Relaxed point defects in SrAlGeH (P3m1)

Each is one defect in a periodic cell, named by the atoms that it adds and removes. Nearby atoms may have rearranged, and its site needn't be the most stable one. Unless it was free, the lattice is the bulk crystal's, which may come from another functional.

Ge in place of one Sr atom (Al12Ge13H12Sr11, charge -4), loosely relaxed in r2SCAN:
48
Lattice="8.4813 0 -4.9877 -4.2407 7.345 -4.9877 4.2407 7.345 4.9877" pbc="T T T"
Al 5.162 6.875 -8.658
Al 4.217 9.724 -7.476
Ge 4.213 4.909 -7.26
Ge 6.372 8.545 -7.111
Ge 2.102 8.48 -6.85
Sr 6.436 3.717 -5.268
Ge 7.83 1.053 -5.127
Sr 6.364 11.065 -4.97
Sr 2.136 3.587 -4.883
Sr 4.305 7.295 -4.914
Sr 2.133 10.976 -4.866
Sr -0.027 7.243 -4.773
H -2.176 6.17 -4.651
H 8.364 9.786 -4.563
H 4.534 2.484 -4.509
H 2.221 6.038 -4.388
H 6.413 6.045 -4.405
H -0.004 9.72 -4.36
H 4.259 9.752 -4.363
H 6.232 13.401 -4.323
H 8.36 2.535 -4.193
Al 4.427 2.41 -2.759
Al 8.415 9.773 -2.8
Al 6.42 6.06 -2.676
Al 2.158 5.983 -2.647
Al 4.24 9.744 -2.61
Al -0.016 9.796 -2.616
Al 6.313 13.426 -2.644
Ge 2.356 1.183 -2.368
Ge 0.037 4.817 -2.302
Ge 2.125 8.494 -2.192
Ge 6.365 8.517 -2.187
Ge 0.037 12.258 -2.168
Ge 4.323 4.844 -2.136
Ge 8.499 4.87 -2.104
Ge 4.226 12.162 -2.069
Sr 0.045 7.282 -0.077
Sr 2.082 3.448 -0.004
Sr 8.694 7.439 -0.042
Sr 4.287 7.334 0.071
Sr 2.198 11.047 0.177
H 2.109 5.897 0.51
H 6.449 6.03 0.589
H 4.336 9.71 0.613
Al 2.125 6.03 2.25
Al 6.422 6.104 2.326
Ge 2.023 8.508 2.288
Al 4.341 9.618 2.515

Ge in place of one Sr atom (Al12Ge13H12Sr11, charge -6), relaxed in r2SCAN:
48
Lattice="8.4813 0 -4.9877 -4.2407 7.345 -4.9877 4.2407 7.345 4.9877" pbc="T T T"
Al 5.385 6.625 -8.363
Ge 4.15 4.878 -7.096
Ge 6.341 8.61 -7.147
Ge 2.103 8.495 -6.83
Sr 6.493 3.647 -5.234
Sr 6.351 11.137 -5.111
Sr 4.328 7.342 -4.899
Sr 2.186 11.019 -4.916
Sr 2.14 3.58 -4.836
Sr -0.009 7.22 -4.774
H -2.169 6.094 -4.635
H 4.553 2.477 -4.458
H 8.281 9.837 -4.543
H 2.237 6.02 -4.36
H 6.423 6.115 -4.407
H 0.018 9.625 -4.382
H 4.278 9.801 -4.357
H 6.152 13.395 -4.213
H 8.394 2.975 -4.018
Al 8.227 1.439 -3.435
Al 8.286 9.862 -2.77
Al 4.435 2.409 -2.718
Al 6.48 6.091 -2.666
Al 2.192 5.98 -2.61
Al 0.031 9.713 -2.637
Al 4.234 9.773 -2.617
Al 6.275 13.435 -2.57
Ge 2.331 1.23 -2.275
Ge 0.031 4.844 -2.268
Ge 0.09 12.175 -2.306
Ge 2.163 8.471 -2.21
Ge 4.361 4.847 -2.137
Ge 8.592 5.008 -2.105
Ge 6.304 8.537 -2.132
Ge 4.206 12.154 -1.982
Ge 11.925 7.878 -0.749
Sr 8.683 7.481 -0.064
Sr 0.058 7.316 0.01
Sr 4.273 7.326 0.096
Sr 2.114 11.037 0.083
Sr 2.093 3.629 0.252
H 2.176 6.055 0.638
H 6.515 6.082 0.602
H 4.324 9.719 0.615
Ge 1.939 8.759 2.21
Al 6.422 6.118 2.343
Al 2.24 6.274 2.51
Al 4.325 9.654 2.477

Ge in place of one Sr atom (Al12Ge13H12Sr11, charge +1, atomic moments summing to 0.4 μB), loosely relaxed in r2SCAN:
48
Lattice="8.4813 0 -4.9877 -4.2407 7.345 -4.9877 4.2407 7.345 4.9877" pbc="T T T"
Ge 4.246 4.891 -7.123
Ge 2.102 8.549 -7.145
Ge 6.362 8.594 -7.123
Sr 2.135 3.726 -4.993
Sr 6.377 3.678 -4.965
Sr 0.02 7.34 -4.959
Sr 8.453 7.339 -5.003
Sr 2.17 10.982 -4.985
Sr 6.367 11.014 -4.954
Sr 4.249 7.35 -4.95
H 8.482 2.372 -4.538
H -2.125 6.164 -4.476
H 6.378 13.414 -4.49
H 4.156 2.361 -4.354
H 2.121 6.131 -4.408
H 6.345 6.101 -4.425
H 4.274 9.771 -4.403
H 8.588 9.755 -4.36
H -0.026 9.852 -4.376
Al 8.475 2.326 -2.815
Al -2.206 6.188 -2.778
Al 6.439 13.49 -2.792
Al 2.105 6.124 -2.682
Al 6.365 6.107 -2.697
Al 4.25 9.8 -2.675
Al 4.265 2.456 -2.637
Al -0.007 9.783 -2.644
Al 8.466 9.816 -2.638
Ge 2.051 1.197 -2.254
Ge 10.655 8.538 -2.25
Ge 8.463 4.818 -2.247
Ge -0.052 4.947 -2.215
Ge 4.225 4.9 -2.169
Ge 2.12 8.583 -2.173
Ge 6.374 8.556 -2.167
Ge 0.001 12.31 -2.239
Ge 4.295 12.257 -2.203
Sr 2.079 3.659 -0.004
Sr 4.262 7.346 0.006
Sr 8.544 7.305 0.007
Sr 2.137 11.099 -0.002
H 2.112 6.109 0.535
H 6.38 6.103 0.525
H 4.233 9.793 0.524
Al 6.423 6.086 2.247
Al 4.23 9.879 2.237
Al 2.066 6.085 2.254
Ge 4.265 7.477 4.162

Ge in place of one Sr atom (Al12Ge13H12Sr11, charge -1, atomic moments summing to 0.3 μB), relaxed in r2SCAN:
48
Lattice="8.4813 0 -4.9877 -4.2407 7.345 -4.9877 4.2407 7.345 4.9877" pbc="T T T"
Ge 2.132 8.53 -7.262
Ge 6.408 8.574 -7.15
Ge 4.255 4.834 -7.103
Sr 6.378 3.687 -4.993
Sr -0.052 7.331 -5.003
Sr 4.279 7.323 -4.983
Sr 2.146 11.035 -4.982
Sr 6.445 10.993 -4.979
Ge 7.59 0.369 -4.641
H 4.277 2.42 -4.463
H 8.477 2.432 -4.469
H -2.115 6.101 -4.494
H 2.118 6.095 -4.465
H 0.04 9.735 -4.489
H 6.377 6.1 -4.419
H 4.266 9.766 -4.449
H 8.557 9.767 -4.382
H 6.434 13.491 -4.43
Al -2.247 6.18 -2.825
Al 4.213 2.434 -2.737
Al 8.552 2.389 -2.744
Al 2.09 6.102 -2.724
Al 6.366 6.101 -2.694
Al 0.012 9.784 -2.727
Al 4.251 9.777 -2.711
Al 8.521 9.76 -2.642
Al 6.408 13.384 -2.643
Ge -0.005 12.217 -2.251
Ge 2.11 1.227 -2.23
Ge -0.051 4.912 -2.231
Ge 4.232 4.881 -2.213
Ge 8.486 4.859 -2.192
Ge 2.134 8.558 -2.221
Ge 6.373 8.554 -2.204
Ge 4.229 12.235 -2.236
Ge 10.644 8.517 -2.145
Sr 2.146 3.641 -0.024
Sr 4.249 7.348 0.013
Sr 8.464 7.329 0.031
Sr 0.002 7.363 -0.015
Sr 6.362 10.993 0.008
Sr 2.092 11.07 -0.03
H 2.099 6.117 0.549
H 6.363 6.093 0.559
H 4.175 9.773 0.555
Al 2.129 6.074 2.282
Al 6.313 6.138 2.309
Al 4.238 9.794 2.292

Ge in place of one Sr atom (Al12Ge13H12Sr11, charge -5, atomic moments summing to 0.4 μB), loosely relaxed in r2SCAN:
48
Lattice="8.4813 0 -4.9877 -4.2407 7.345 -4.9877 4.2407 7.345 4.9877" pbc="T T T"
Al 5.454 6.589 -8.322
Al 4.126 8.807 -8.315
Ge 4.164 4.864 -7.094
Ge 6.387 8.594 -7.111
Ge 2.096 8.5 -6.914
Sr 6.501 3.684 -5.117
Sr 6.339 11.135 -5.08
Sr 4.306 7.348 -4.889
Sr 2.185 11.011 -4.945
Sr 2.131 3.6 -4.848
Sr -0.007 7.243 -4.798
H -2.14 6.088 -4.632
H 4.509 2.469 -4.477
H 8.305 9.824 -4.55
H 2.209 6.043 -4.361
H 6.401 6.122 -4.402
H 0.008 9.668 -4.393
H 4.274 9.801 -4.358
H 6.14 13.361 -4.222
H 8.447 2.931 -4.048
Al 8.316 9.841 -2.77
Al 4.388 2.415 -2.729
Al 6.461 6.102 -2.66
Al 2.156 5.997 -2.61
Al 0.033 9.758 -2.646
Al 4.229 9.781 -2.616
Al 6.28 13.42 -2.58
Ge 2.287 1.219 -2.269
Ge -0.014 4.866 -2.264
Ge 0.075 12.227 -2.298
Ge 4.333 4.858 -2.152
Ge 8.557 4.938 -2.162
Ge 2.154 8.495 -2.197
Ge 6.311 8.546 -2.142
Ge 4.202 12.16 -1.988
Ge 12.021 7.804 -0.685
Sr 8.664 7.438 -0.053
Sr 0.049 7.319 0.003
Sr 4.273 7.33 0.096
Sr 2.121 11.03 0.095
Sr 2.111 3.639 0.196
H 2.159 6.065 0.613
H 6.521 6.085 0.577
H 4.319 9.736 0.611
Al 6.43 6.116 2.319
Ge 1.975 8.729 2.278
Al 2.17 6.239 2.456
Al 4.304 9.696 2.47

Sr in place of one H atom (Al12Ge12H11Sr13, charge +1), loosely relaxed in r2SCAN:
48
Lattice="8.4813 0 -4.9877 -4.2407 7.345 -4.9877 4.2407 7.345 4.9877" pbc="T T T"
Ge 4.171 4.932 -7.289
Al 4.233 9.749 -6.818
Sr 5.875 3.933 -5.056
Sr -0.02 7.372 -5.066
Sr 2.21 11.076 -4.965
Sr 4.142 7.376 -4.871
Sr 6.348 10.955 -4.93
Sr 8.482 2.437 -4.813
H 4.057 2.438 -4.455
H 6.319 6.243 -4.502
H 8.518 9.744 -4.452
H 0.157 9.79 -4.527
H 6.268 13.331 -4.488
H -2.012 5.939 -4.408
H 2.029 6.095 -4.43
H 4.237 9.78 -4.406
Al 6.412 6.177 -2.752
Al 0.031 9.736 -2.776
Al 4.186 2.436 -2.724
Al -2.088 6.073 -2.686
Al 2.066 6.106 -2.702
Al 8.5 9.778 -2.725
Al 6.269 13.485 -2.726
Ge 6.405 1.271 -2.619
Ge -2.169 8.59 -2.593
Al 4.227 9.8 -2.648
Ge 8.511 4.833 -2.515
Ge 4.29 4.95 -2.333
Ge 0.016 12.185 -2.327
Ge 2.123 8.536 -2.22
Ge 6.385 8.603 -2.195
Ge 4.194 12.25 -2.214
Ge 2.057 1.259 -2.099
Ge 0.014 4.806 -2.069
Ge 10.672 8.631 -2.125
Sr 0.018 7.323 -0.07
Sr 4.299 7.393 -0.095
Sr 8.523 7.354 -0.108
Sr 2.151 10.942 -0.073
Sr 6.305 11.062 -0.116
Sr 2.615 3.984 -0.036
Sr 0.014 14.115 -0.005
H 4.267 9.791 0.415
H 6.393 6.191 0.514
H 2.185 6.284 0.566
Al 4.257 9.787 2.105
Al 6.363 6.163 2.245
Al 2.127 6.159 2.308

Sr in place of one H atom (Al12Ge12H11Sr13, charge +3), loosely relaxed in r2SCAN:
48
Lattice="8.4813 0 -4.9877 -4.2407 7.345 -4.9877 4.2407 7.345 4.9877" pbc="T T T"
Ge 2.166 8.611 -7.427
Ge 6.283 8.582 -7.433
Ge 4.185 4.896 -7.349
Al 4.239 9.787 -6.733
Sr 5.852 3.921 -5.066
Sr -0.005 7.391 -5.073
Sr 4.19 7.257 -4.922
H 4.237 9.791 -4.88
Sr 6.479 11.016 -4.929
Sr 8.461 2.467 -4.717
H 2.017 6.049 -4.46
H 6.356 6.179 -4.498
H 8.577 9.711 -4.457
H 0.055 9.759 -4.478
H 6.306 13.41 -4.488
H 4.083 2.397 -4.408
H -1.971 5.995 -4.398
Al 4.191 2.443 -2.68
Al -2.079 6.077 -2.671
Al 2.06 6.089 -2.735
Al 6.397 6.144 -2.747
Al -0.007 9.747 -2.734
Al 8.523 9.75 -2.734
Al 4.226 9.794 -2.734
Al 6.312 13.481 -2.738
Ge 8.508 4.834 -2.448
Ge 4.271 4.945 -2.347
Ge 2.132 8.55 -2.33
Ge 6.351 8.593 -2.325
Ge 0.021 12.199 -2.339
Ge 4.208 12.23 -2.319
Ge 2.047 1.272 -2.066
Ge 0.012 4.804 -2.051
Ge 10.679 8.63 -2.065
Sr 0.015 7.306 -0.073
Sr 4.278 7.393 -0.067
Sr 8.509 7.356 -0.066
Sr 2.155 10.967 -0.068
Sr 6.317 11.026 -0.088
Sr 2.575 3.987 -0.048
Sr 0.056 14.151 -0.029
Sr 6.314 3.789 0.061
H 4.252 9.788 0.435
H 6.362 6.238 0.542
H 2.171 6.288 0.596
Al 4.244 9.795 2.127
Al 2.142 6.174 2.326
Al 6.362 6.186 2.271

Sr in place of one Ge atom (Al12Ge11H12Sr13, charge +2, atomic moments summing to 0.7 μB), relaxed in r2SCAN:
48
Lattice="8.4813 0 -4.9877 -4.2407 7.345 -4.9877 4.2407 7.345 4.9877" pbc="T T T"
Ge 4.162 4.875 -7.316
Ge 2.074 8.626 -7.175
Sr 6.357 8.576 -5.55
Sr 6.363 3.663 -5.035
Sr 3.817 7.108 -4.975
Sr -0.035 7.339 -4.999
Sr 6.356 11.505 -4.954
H 6.366 6.305 -4.634
H 4.401 9.698 -4.627
H 8.319 9.67 -4.631
H 4.24 2.438 -4.503
H 8.651 2.34 -4.359
H 1.934 5.968 -4.443
H -0.161 9.708 -4.365
H 6.339 13.695 -4.442
H -2.135 6.292 -4.348
Al 4.214 2.459 -2.773
Al 6.349 6.176 -2.824
Al 4.273 9.776 -2.823
Al 8.438 9.769 -2.824
Al 8.461 2.467 -2.669
Al 2.057 6.03 -2.708
Al -2.158 6.099 -2.653
Al 0.033 9.809 -2.672
Al 6.308 13.568 -2.699
Ge 2.158 8.528 -2.354
Ge 2.12 1.219 -2.251
Ge 4.254 4.904 -2.33
Ge 8.488 4.956 -2.336
Ge 6.344 8.583 -2.254
Ge 10.58 8.586 -2.333
Ge 4.236 12.231 -2.331
Ge -0.043 4.842 -2.202
Ge 0.07 12.254 -2.181
Sr 6.361 3.703 -0.057
Sr 4.316 7.357 -0.061
Sr 8.457 7.411 -0.069
Sr 6.347 10.962 -0.072
Sr 2.144 3.659 -0.043
Sr 0.443 7.115 0.006
Sr 2.157 11.029 -0.049
H 6.361 6.124 0.482
H 4.26 9.782 0.486
H 2.336 6.02 0.554
Al 6.381 6.147 2.211
Al 4.244 9.766 2.216
Al 2.22 6.115 2.288
Sr 4.255 7.372 4.95

Sr in place of one Ge atom (Al12Ge11H12Sr13, charge +4), loosely relaxed in r2SCAN:
48
Lattice="8.4813 0 -4.9877 -4.2407 7.345 -4.9877 4.2407 7.345 4.9877" pbc="T T T"
Ge 4.173 4.975 -7.335
Ge 2.161 8.567 -7.163
Sr 5.724 8.17 -6.737
Sr 6.078 3.863 -5.171
Sr 0.023 7.359 -5.046
Sr 6.456 11.218 -4.992
Sr 2.13 11.035 -4.944
H 6.279 6.365 -4.618
Sr 3.835 7.161 -4.63
H 4.39 9.654 -4.614
H 8.475 9.814 -4.53
H 6.339 13.565 -4.55
H 4.283 2.42 -4.432
H 1.908 5.935 -4.295
H -0.1 9.703 -4.324
H 9.284 1.969 -3.778
H -2.086 7.071 -3.767
Al 8.024 2.793 -2.992
Al -2.062 5.547 -3.049
Al 6.336 6.215 -2.782
Al 4.333 9.777 -2.819
Al 8.495 9.818 -2.797
Al 6.311 13.534 -2.826
Al 4.255 2.472 -2.71
Al 2.034 6.031 -2.577
Al -0.036 9.757 -2.608
Ge 2.164 8.532 -2.362
Ge 4.274 4.91 -2.267
Ge 8.491 5.019 -2.34
Ge 10.603 8.606 -2.276
Ge 4.274 12.231 -2.296
Ge 0.075 12.251 -2.271
Ge 2.164 1.229 -2.196
Ge 6.403 8.62 -2.232
Ge -0.026 4.828 -2.048
Sr 2.182 10.748 -0.293
Sr 8.462 7.423 -0.071
Sr 2.234 3.678 -0.019
Sr 4.35 7.349 -0.048
Sr 6.347 10.96 -0.036
Sr 0.206 7.339 0.078
H 2.215 6.125 0.486
H 6.412 6.124 0.507
H 4.296 9.822 0.551
Al 2.223 6.143 2.221
Al 6.408 6.155 2.234
Al 4.261 9.757 2.268
Sr 4.212 7.334 4.78

Sr in place of one Ge atom (Al12Ge11H12Sr13, charge +6), relaxed in r2SCAN:
48
Lattice="8.4813 0 -4.9877 -4.2407 7.345 -4.9877 4.2407 7.345 4.9877" pbc="T T T"
H 5.209 9.223 -8.47
Ge 2.057 8.618 -7.198
Sr 6.361 8.683 -6.446
Sr 6.136 3.738 -5.177
Sr -0.023 7.299 -5.04
Sr 3.918 7.176 -4.902
Sr 6.367 11.419 -4.852
H 6.35 6.386 -4.801
H 8.257 9.629 -4.722
H 4.462 9.693 -4.715
H 4.198 2.407 -4.474
H 1.977 5.967 -4.486
H 6.304 13.677 -4.458
H -0.98 9.242 -3.484
H -2.087 7.296 -3.356
Al 6.321 6.199 -2.896
Al 8.418 9.716 -2.875
Al 4.298 9.783 -2.852
Al 0.377 9.992 -2.863
Al 8.115 2.667 -2.848
Al 2.068 6.001 -2.762
Al 4.173 2.476 -2.749
Al -2.13 5.751 -2.738
Al 6.282 13.575 -2.734
Ge 8.505 4.996 -2.483
Ge 8.387 12.209 -2.491
Ge 2.173 8.489 -2.446
Ge -0.006 4.79 -2.259
Ge 4.274 4.914 -2.349
Ge 6.334 8.563 -2.311
Ge 10.569 8.572 -2.322
Ge 4.24 12.211 -2.312
Ge 0.056 12.262 -2.232
Ge 2.128 1.219 -2.12
Sr 6.554 3.851 -0.184
Sr 2.177 3.686 -0.097
Sr 4.349 7.312 -0.109
Sr 8.43 7.429 -0.087
Sr 2.174 10.808 -0.136
Sr 6.318 10.948 -0.123
Sr 0.322 7.136 0.059
H 2.324 6.057 0.485
H 4.304 9.714 0.509
H 6.372 6.179 0.553
Al 2.237 6.133 2.21
Al 4.248 9.697 2.232
Al 6.414 6.156 2.267
Sr 4.203 7.371 4.915

Sr in place of one Ge atom (Al12Ge11H12Sr13, charge +3, atomic moments summing to 0.4 μB), loosely relaxed in r2SCAN:
48
Lattice="8.4813 0 -4.9877 -4.2407 7.345 -4.9877 4.2407 7.345 4.9877" pbc="T T T"
Ge 4.151 4.889 -7.29
Ge 2.108 8.63 -7.142
Sr 6.373 8.615 -5.593
Sr 6.345 3.666 -5.053
Sr -0.03 7.313 -5.017
Sr 3.829 7.105 -4.932
Sr 6.311 11.526 -4.887
H 6.388 6.321 -4.652
H 4.373 9.699 -4.618
H 8.318 9.673 -4.621
H 4.254 2.43 -4.489
H -0.16 9.706 -4.451
H 8.647 2.364 -4.386
H 1.941 5.961 -4.441
H 6.327 13.713 -4.412
H -2.132 6.283 -4.349
Al 4.234 2.455 -2.763
Al 6.343 6.183 -2.831
Al 4.247 9.792 -2.808
Al 8.444 9.778 -2.823
Al 0.122 9.862 -2.802
Al 8.451 2.536 -2.71
Al -2.124 6.048 -2.662
Al 2.048 6.013 -2.711
Al 6.314 13.589 -2.676
Ge 4.256 4.908 -2.335
Ge 8.487 4.984 -2.323
Ge 2.122 8.507 -2.331
Ge 6.321 8.597 -2.284
Ge 10.576 8.578 -2.321
Ge 4.235 12.232 -2.309
Ge 2.129 1.193 -2.249
Ge -0.031 4.815 -2.194
Ge 0.04 12.224 -2.147
Sr 2.144 3.663 -0.077
Sr 6.402 3.733 -0.115
Sr 4.313 7.355 -0.063
Sr 8.444 7.416 -0.064
Sr 6.344 10.951 -0.057
Sr 0.011 0.031 -0.029
Sr 0.418 7.077 0.049
Sr 2.158 11.005 -0.041
H 6.331 6.101 0.501
H 4.261 9.766 0.491
H 2.339 6.012 0.563
Al 6.383 6.124 2.224
Al 4.246 9.743 2.22
Al 2.221 6.115 2.293

Sr in place of one Ge atom (Al12Ge11H12Sr13, charge +1, atomic moments summing to 0.4 μB), loosely relaxed in r2SCAN:
48
Lattice="8.4813 0 -4.9877 -4.2407 7.345 -4.9877 4.2407 7.345 4.9877" pbc="T T T"
Ge 4.187 4.862 -7.342
Ge 2.095 8.631 -7.203
Sr 6.375 8.591 -5.465
Sr 6.4 3.655 -5.014
Sr 3.839 7.111 -5.041
Sr -0.028 7.331 -4.986
Sr 6.313 11.502 -5.027
H 6.362 6.32 -4.624
H 4.4 9.702 -4.617
H 8.336 9.653 -4.626
H 4.237 2.442 -4.514
H 1.956 5.973 -4.468
H 6.339 13.683 -4.45
H 8.668 2.351 -4.317
H -2.118 6.304 -4.293
H -0.208 9.691 -4.346
Al 4.225 2.447 -2.784
Al 6.342 6.208 -2.823
Al 4.266 9.775 -2.819
Al 8.417 9.766 -2.829
Al 2.071 6.021 -2.727
Al -0.012 9.808 -2.652
Al 6.317 13.548 -2.706
Al 8.57 2.477 -2.599
Al -2.111 6.178 -2.564
Ge 8.451 4.981 -2.365
Ge 2.141 8.533 -2.373
Ge 2.129 1.204 -2.251
Ge -0.023 4.801 -2.255
Ge 4.262 4.898 -2.343
Ge 10.577 8.593 -2.325
Ge 4.224 12.228 -2.338
Ge 6.328 8.596 -2.207
Ge 0.056 12.268 -2.208
Sr 6.358 3.689 -0.068
Sr 0.401 7.076 -0.074
Sr 4.3 7.347 -0.065
Sr 8.458 7.405 -0.072
Sr 6.342 10.964 -0.071
Sr 0.027 0.028 0.008
Sr 2.126 3.664 -0.045
Sr 2.141 11.059 0.003
H 2.312 6.026 0.537
H 6.354 6.12 0.474
H 4.255 9.751 0.474
Al 6.376 6.137 2.206
Al 4.258 9.744 2.207
Al 2.184 6.136 2.273

Sr in place of one Ge atom (Al12Ge11H12Sr13, charge +5, atomic moments summing to 0.3 μB), relaxed in r2SCAN:
48
Lattice="8.4813 0 -4.9877 -4.2407 7.345 -4.9877 4.2407 7.345 4.9877" pbc="T T T"
Ge 2.08 8.612 -7.196
Sr 6.346 8.661 -6.589
Sr 6.136 3.761 -5.166
Sr -0.015 7.295 -5.052
Sr 3.944 7.183 -4.887
Sr 6.373 11.384 -4.863
H 6.346 6.298 -4.67
H 8.287 9.641 -4.678
H 4.416 9.702 -4.649
H 4.219 2.413 -4.466
H 1.995 5.979 -4.468
H 6.314 13.652 -4.459
H 9.43 1.913 -3.604
H -0.958 9.257 -3.581
H -2.108 7.263 -3.528
Al 8.123 2.68 -2.88
Al 6.326 6.19 -2.862
Al 8.417 9.72 -2.867
Al 0.37 9.991 -2.876
Al -2.145 5.768 -2.78
Al 4.304 9.775 -2.843
Al 4.187 2.472 -2.743
Al 2.07 6.011 -2.747
Al 6.293 13.562 -2.732
Ge 8.516 4.998 -2.414
Ge 2.171 8.49 -2.411
Ge 8.381 12.21 -2.433
Ge 4.27 4.907 -2.316
Ge 6.342 8.564 -2.257
Ge 10.57 8.587 -2.319
Ge 4.243 12.215 -2.301
Ge 2.127 1.217 -2.151
Ge -0.017 4.811 -2.247
Ge 0.053 12.272 -2.239
Sr 6.56 3.83 -0.167
Sr 2.175 3.691 -0.103
Sr 4.345 7.324 -0.092
Sr 8.443 7.433 -0.087
Sr 2.167 10.812 -0.138
Sr 6.322 10.943 -0.105
Sr 0.283 7.143 0.076
H 2.298 6.068 0.499
H 6.379 6.158 0.532
H 4.292 9.734 0.505
Al 2.226 6.14 2.228
Al 6.411 6.155 2.249
Al 4.244 9.712 2.227
Sr 4.204 7.371 4.905

Al in place of one H atom (Al13Ge12H11Sr12, charge +2), loosely relaxed in r2SCAN:
48
Lattice="8.4813 0 -4.9877 -4.2407 7.345 -4.9877 4.2407 7.345 4.9877" pbc="T T T"
Ge 4.213 4.931 -7.183
Ge 6.343 8.548 -7.219
Ge 2.09 8.588 -7.216
Sr 0.023 7.361 -4.963
Sr 4.204 7.401 -4.969
Sr 8.469 7.358 -4.962
Sr 2.198 11.028 -4.976
Sr 6.347 10.957 -4.97
Sr 6.024 3.85 -4.777
Sr 8.525 14.312 -4.781
H 2.045 6.068 -4.36
H 6.338 6.197 -4.407
H 8.562 9.742 -4.357
H 0.073 9.775 -4.423
H 4.243 9.781 -4.387
H 6.327 13.387 -4.418
H 4.078 2.39 -4.323
H -2.001 5.995 -4.331
Al 8.468 2.45 -2.906
Al 6.394 6.188 -2.667
Al 0.021 9.729 -2.684
Al 4.232 9.793 -2.664
Al 6.283 13.465 -2.682
Al 4.151 2.441 -2.594
Al -2.078 6.062 -2.596
Al 2.121 6.076 -2.643
Al 8.514 9.83 -2.643
Ge 4.277 4.914 -2.214
Ge 8.494 4.901 -2.225
Ge 2.12 8.524 -2.183
Ge 6.392 8.61 -2.17
Ge -0.01 12.203 -2.198
Ge 4.191 12.255 -2.185
Ge 1.944 1.284 -2.124
Ge 0.013 4.73 -2.116
Ge 10.745 8.679 -2.138
Al -0.016 2.434 -0.662
Sr 4.278 7.298 -0.078
Sr 2.068 11.022 -0.094
Sr 6.392 11.083 -0.095
Sr 8.518 7.351 0.013
H 4.255 9.788 0.136
Sr 2.429 3.879 0.187
H 6.372 6.206 0.609
H 2.155 6.257 0.655
Al 4.239 9.804 1.791
Al 6.315 6.14 2.329
Al 2.148 6.178 2.39

Al in place of one H atom (Al13Ge12H11Sr12, charge +4), loosely relaxed in r2SCAN:
48
Lattice="8.4813 0 -4.9877 -4.2407 7.345 -4.9877 4.2407 7.345 4.9877" pbc="T T T"
Ge 6.334 8.537 -7.311
Ge 2.088 8.583 -7.308
Ge 4.207 4.917 -7.201
Sr -0.002 7.352 -4.988
Sr 4.182 7.383 -4.968
Sr 6.359 10.962 -4.961
Sr 2.18 11.05 -4.958
Sr 5.996 3.866 -4.805
Sr 8.541 14.256 -4.774
H 6.342 6.216 -4.438
H 0.046 9.74 -4.404
H 4.239 9.77 -4.416
H 6.309 13.4 -4.426
H 4.07 2.383 -4.32
H -1.955 5.966 -4.291
H 2.014 6.052 -4.348
H 8.585 9.713 -4.34
Al 8.467 2.465 -2.734
Al 6.39 6.209 -2.682
Al 0.032 9.734 -2.666
Al 4.237 9.789 -2.681
Al 6.286 13.451 -2.685
Al 4.148 2.464 -2.594
Al -2.072 6.023 -2.562
Al 2.132 6.082 -2.63
Al 8.516 9.818 -2.618
Ge 8.496 4.917 -2.284
Ge 4.292 4.932 -2.224
Ge 2.129 8.527 -2.188
Ge 6.389 8.617 -2.181
Ge -0.01 12.199 -2.209
Ge 4.186 12.253 -2.207
Ge 1.942 1.297 -2.12
Ge 0.041 4.718 -2.068
Ge 10.766 8.689 -2.117
Al -0.005 2.408 -0.679
Sr 4.283 7.298 -0.08
Sr 2.06 11.008 -0.112
Sr 6.394 11.079 -0.112
Sr 0.008 7.342 0.006
Sr 8.495 7.359 0.021
H 4.235 9.816 0.134
Sr 2.455 3.919 0.17
H 6.361 6.232 0.629
H 2.13 6.297 0.692
Al 4.247 9.822 1.782
Al 6.316 6.14 2.344
Al 2.165 6.191 2.426

Al in place of one H atom (Al13Ge12H11Sr12, charge +3, atomic moments summing to 0.4 μB), loosely relaxed in r2SCAN:
48
Lattice="8.4813 0 -4.9877 -4.2407 7.345 -4.9877 4.2407 7.345 4.9877" pbc="T T T"
Ge 6.34 8.543 -7.268
Ge 2.086 8.583 -7.261
Ge 4.207 4.925 -7.191
Sr 8.484 7.35 -4.972
Sr 0.012 7.356 -4.975
Sr 4.191 7.391 -4.968
Sr 2.188 11.038 -4.967
Sr 6.353 10.96 -4.967
Sr 6.008 3.859 -4.794
Sr 8.532 14.283 -4.777
H 2.032 6.06 -4.354
H 6.344 6.206 -4.425
H 8.571 9.729 -4.352
H 0.054 9.759 -4.414
H 4.243 9.776 -4.404
H 6.317 13.393 -4.426
H 4.078 2.382 -4.321
H -1.979 5.987 -4.308
Al 8.466 2.457 -2.83
Al 6.391 6.199 -2.675
Al 0.031 9.733 -2.677
Al 4.235 9.792 -2.674
Al 6.281 13.456 -2.686
Al 4.149 2.453 -2.593
Al -2.076 6.041 -2.578
Al 2.127 6.078 -2.637
Al 8.513 9.825 -2.633
Ge 8.494 4.909 -2.255
Ge 4.286 4.923 -2.219
Ge 2.126 8.525 -2.185
Ge 6.389 8.614 -2.176
Ge -0.009 12.201 -2.201
Ge 4.188 12.252 -2.192
Ge 1.943 1.289 -2.119
Ge 0.028 4.724 -2.092
Ge 10.754 8.686 -2.125
Al -0.007 2.421 -0.665
Sr 4.282 7.298 -0.077
Sr 2.066 11.016 -0.101
Sr 6.393 11.081 -0.103
Sr 8.503 7.355 0.017
H 4.247 9.8 0.138
Sr 2.443 3.903 0.181
H 6.367 6.218 0.619
H 2.139 6.278 0.676
Al 4.243 9.811 1.788
Al 6.316 6.139 2.336
Al 2.157 6.184 2.41
